Relaxed surfaces of SbNaN2 (I-42d)

Miller indices refer to the conventional cell with roughly a = 5.4 Å, c = 8.4 Å. A slab's termination, or an adsorbate's site, needn't be the most stable one. Unless it was free, the lattice is the bulk crystal's, which may come from another functional.

A (112) slab (16 N, 8 Na and 8 Sb atoms), relaxed in r2SCAN with the first 16 atoms held:
32
Lattice="5.6137 0 0 0 7.8278 0 0 0 24.1274" pbc="T T F"
N 2.425 3.651 10.216
N 5.232 6.134 10.216
N 2.058 0.263 10.593
N 4.865 1.694 10.593
Sb 0.156 0 11.106
Sb 2.963 1.957 11.106
Na 0.156 3.914 11.106
Na 2.963 5.871 11.106
N 2.503 2.22 13.022
N 5.31 7.565 13.022
N 4.943 4.177 13.399
N 2.136 5.608 13.399
Na 3.041 0 13.912
Na 0.234 1.957 13.912
Sb 3.041 3.914 13.912
Sb 0.234 5.871 13.912
N 4.863 4.098 7.858
N 2.056 5.686 7.858
N 2.29 2.208 8.031
N 5.097 7.577 8.031
Na 5.592 1.958 8.229
Na 2.785 7.827 8.229
Sb 2.955 4.008 8.273
Sb 0.149 5.777 8.273
N 2.548 3.668 15.829
N 5.354 6.117 15.829
N 2.071 0.335 16.112
N 4.878 1.622 16.112
Na 0.174 3.833 16.392
Na 2.981 5.952 16.392
Sb 3.036 1.967 16.843
Sb 0.229 7.817 16.843
